Relaxed surfaces of BeB2S4 (I-4)

Miller indices refer to the conventional cell with roughly a = 4.7 Å, c = 9.0 Å. A slab's termination, or an adsorbate's site, needn't be the most stable one. Unless it was free, the lattice is the bulk crystal's, which may come from another functional.

A (103) slab (10 B, 5 Be and 20 S atoms), relaxed in r2SCAN with the first 12 atoms held:
35
Lattice="4.718 0 0 -2.359 8.3591 0 0 0 25.6326" pbc="T T F"
S 1.157 7.391 10.694
Be 0 0.741 10.971
S 3.418 2.367 11.3
S -1.157 5.598 11.822
B 0 7.103 12.226
S 1.3 0.333 12.579
B 2.359 1.925 12.854
S 1.157 3.397 13.205
Be 2.359 5.106 13.482
S 1.059 6.732 13.811
S 3.561 1.603 14.333
B 0 3.109 14.737
S 1.062 5.486 6.72
S 3.893 0.114 7.142
B 2.023 6.719 7.555
S 3.535 2.997 8.119
B -0.155 1.436 8.17
Be 0.056 4.747 8.371
S -1.333 6.388 8.814
S 1.264 1.203 9.299
B 2.35 2.784 9.737
S 1.287 4.333 10.052
B 2.362 5.924 10.38
S -1.068 4.69 15.099
B -0.016 6.302 15.378
S -1.227 7.768 15.694
Be 2.341 1.066 16.028
S 1.064 2.728 16.314
S 1.176 5.979 16.831
B 2.385 7.467 17.316
B -0.217 2.377 17.637
S 3.621 0.729 17.675
Be -0.314 5.518 18.239
S -0.777 3.589 18.766
S -1.516 6.96 18.891

A (100) slab (10 B, 5 Be and 20 S atoms), relaxed in r2SCAN:
35
Lattice="4.718 0 0 0 8.8976 0 0 0 25.439" pbc="T T F"
S 3.407 1.106 6.743
S 1.219 3.378 7.014
B 2.416 2.147 7.884
Be 4.458 0.309 8.201
B 0.268 4.089 8.384
S 3.51 3.364 9.085
S 1.053 5.628 9.117
S 1.335 1.108 9.178
S 3.497 7.73 9.29
Be 2.378 4.506 10.388
B 4.714 6.681 10.368
B 2.325 8.874 10.361
S 1.188 7.751 11.432
S 3.41 1.139 11.511
S 3.665 5.614 11.576
S 1.16 3.321 11.657
Be 0 0.013 12.72
B 2.359 2.227 12.72
B 0 4.45 12.72
S 3.558 3.321 13.782
S 1.308 1.139 13.928
S 1.053 5.614 13.863
S 3.53 7.751 14.007
Be 2.34 4.506 15.051
B 0.004 6.681 15.071
B 2.393 8.874 15.078
S 1.221 7.73 16.149
S 3.383 1.108 16.261
S 3.665 5.628 16.322
S 1.208 3.364 16.354
B 4.45 4.089 17.055
Be 0.26 0.309 17.238
B 2.302 2.147 17.555
S 3.499 3.378 18.425
S 1.311 1.106 18.696

A (101) slab (8 B, 4 Be and 16 S atoms), relaxed in r2SCAN with the first 12 atoms held:
28
Lattice="4.718 0 0 -2.359 5.0355 0 0 0 29.1145" pbc="T T F"
Be 2.359 2.825 11.494
S 1.157 1.206 12.106
B 0 4.791 12.536
S -1.059 3.273 13.091
B 0 1.72 13.578
S 3.561 0.214 13.978
S 1.059 2.188 15.136
Be 2.359 0.615 15.662
S -1.202 4.031 16.275
B 0 2.58 16.704
S 3.659 1.063 17.26
B 2.359 4.546 17.746
S 3.401 1.572 6.781
Be 4.463 0.153 7.676
S 1.153 3.396 7.929
B 2.434 1.965 8.32
S 1.337 0.432 8.911
B -0.015 3.896 9.403
S 3.547 2.429 9.846
S 1.059 4.391 10.98
S 1.203 3.05 18.163
S -1.31 5.005 19.317
Be 0.014 3.491 19.82
S 3.595 1.846 20.456
B 0.039 0.31 20.903
B 2.14 2.193 21.452
S 1.312 3.861 21.51
S 1.213 0.871 22.307

A (102) slab (14 B, 7 Be and 28 S atoms), relaxed in r2SCAN with the first 21 atoms held:
49
Lattice="4.718 0 0 0 12.9693 0 0 0 23.4753" pbc="T T F"
S 1.202 2.833 10.037
B 2.359 4.388 10.142
B 2.359 7.63 10.142
Be 2.359 10.873 10.142
S 1.3 6.015 10.18
S 1.157 9.142 10.202
S 1.059 12.531 10.15
S 3.561 7.601 11.655
S 3.516 0.941 11.82
Be 0 2.672 11.761
S 3.418 4.33 11.768
B 0 9.156 11.761
S 3.659 10.783 11.799
B 0 12.399 11.761
S 1.202 12.369 13.273
B 2.359 0.955 13.379
S 1.3 2.582 13.417
B 2.359 4.198 13.379
S 1.157 5.71 13.439
Be 2.359 7.44 13.379
S 1.059 9.099 13.387
S 1.573 9.519 6.449
S 1.025 6.546 6.677
S 0.985 2.894 6.837
S 1.142 12.497 6.945
B 2.026 7.875 7.237
Be 2.085 1.346 7.312
B 2.19 10.985 7.264
S 3.604 10.965 8.441
B 0.067 2.896 8.46
S 3.525 4.375 8.535
Be 0.053 6.066 8.454
S 3.383 7.809 8.541
S 3.663 1.226 8.573
B 4.653 12.596 8.559
S 3.553 4.161 14.877
S 3.444 0.931 14.992
B 0.013 8.887 15.002
Be 4.694 12.259 14.978
B 0.053 5.713 15.069
S 3.646 7.341 15.091
S 3.569 10.529 15.067
B 2.092 10.562 16.082
B 2.197 0.83 16.357
Be 2.097 4.004 16.354
S 1.177 9.06 16.517
S 0.836 5.472 16.741
S 1.31 12.162 16.7
S 1.649 2.192 17.286

A (110) slab (16 B, 8 Be and 32 S atoms), relaxed in r2SCAN:
56
Lattice="6.6722 0 0 0 8.8976 0 0 0 27.0833" pbc="T T F"
S 1.518 0.896 6.266
S 5.2 1.188 6.902
B 0.157 0.288 7.182
Be 3.104 0.848 7.532
S 3.428 3.052 8.323
S 0.014 7.736 8.388
B 5.101 2.257 8.558
S 6.635 3.353 8.579
S 3.227 7.897 8.634
B 1.622 7.013 8.879
S 1.627 5.522 9.899
Be 3.377 4.245 10.051
B 6.637 4.387 10.125
S 4.982 1.094 10.18
S 5.078 5.526 10.227
S 1.765 1.063 10.331
Be 6.656 8.831 10.317
B 3.403 8.892 10.324
S 0.078 3.311 11.758
S 3.402 7.687 11.806
B 1.642 2.193 11.88
S 3.249 3.252 11.942
B 4.973 6.576 11.868
S 6.6 7.624 11.998
S 1.551 1.083 13.475
Be 0.003 4.402 13.523
B 3.333 4.365 13.523
S 4.889 5.515 13.471
S 5.119 1.066 13.612
S 1.785 5.532 13.609
B 0.003 8.814 13.56
Be 3.333 8.851 13.56
S 3.409 3.175 15.085
S 0.088 7.701 15.141
B 5.035 2.127 15.216
B 1.694 6.642 15.204
S 6.607 3.238 15.278
S 3.258 7.76 15.325
Be 3.352 4.382 16.766
B 6.605 4.443 16.76
S 1.571 5.512 16.752
S 4.93 1.078 16.856
S 5.026 5.543 16.903
Be 6.631 8.694 17.033
B 3.371 8.835 16.958
S 1.709 1.074 17.184
B 1.714 2.564 18.204
S 0.109 3.448 18.45
B 4.908 6.706 18.525
S 3.374 7.801 18.504
S 3.323 3.287 18.696
S 6.581 7.501 18.761
Be 0.232 5.297 19.552
B 3.179 4.737 19.901
S 4.808 5.637 20.181
S 1.818 5.344 20.817
